Relaxed crystal structures

GeV3O9 (P-1), relaxed in r2SCAN+U:
{"group": "P-1", "cell": {"a": 6.539, "b": 6.414, "c": 8.669, "alpha": 90.71, "beta": 91.32, "gamma": 104.29}, "sites": [["Ge", "2i", 0.6697, 0.229, 0.1991], ["V", "2i", 0.2596, 0.6958, 0.1964], ["V", "2i", 0.1509, 0.1503, 0.3039], ["V", "2i", 0.7671, 0.7413, 0.2529], ["O", "2i", 0.8402, 0.0713, 0.2617], ["O", "2i", 0.0753, 0.8267, 0.2784], ["O", "2i", 0.1608, 0.4342, 0.2213], ["O", "2i", 0.4038, 0.1166, 0.2116], ["O", "2i", 0.7468, 0.4703, 0.3064], ["O", "2i", 0.4943, 0.7481, 0.2971], ["O", "2i", 0.1951, 0.1965, 0.4844], ["O", "2i", 0.7495, 0.7187, 0.0719], ["O", "2i", 0.7231, 0.2681, 0.0001]]}

RbVO3 (Pbcm), relaxed in r2SCAN+U:
{"group": "Pbcm", "cell": {"a": 5.309, "b": 11.377, "c": 5.7}, "sites": [["Rb", "4d", 0.9325, 0.399, 0.25], ["V", "4d", 0.467, 0.1653, 0.25], ["O", "4d", 0.1584, 0.1503, 0.25], ["O", "4d", 0.6028, 0.0364, 0.25], ["O", "4c", 0.5688, 0.25, 0]]}

Mg4VO5 (I4/m), relaxed in r2SCANh:
{"group": "I4/m", "cell": {"a": 6.67, "c": 4.223}, "sites": [["Mg", "8h", 0.1996, 0.3988, 0], ["V", "2a", 0, 0, 0], ["O", "2b", 0, 0, 0.5], ["O", "8h", 0.1034, 0.6946, 0]]}
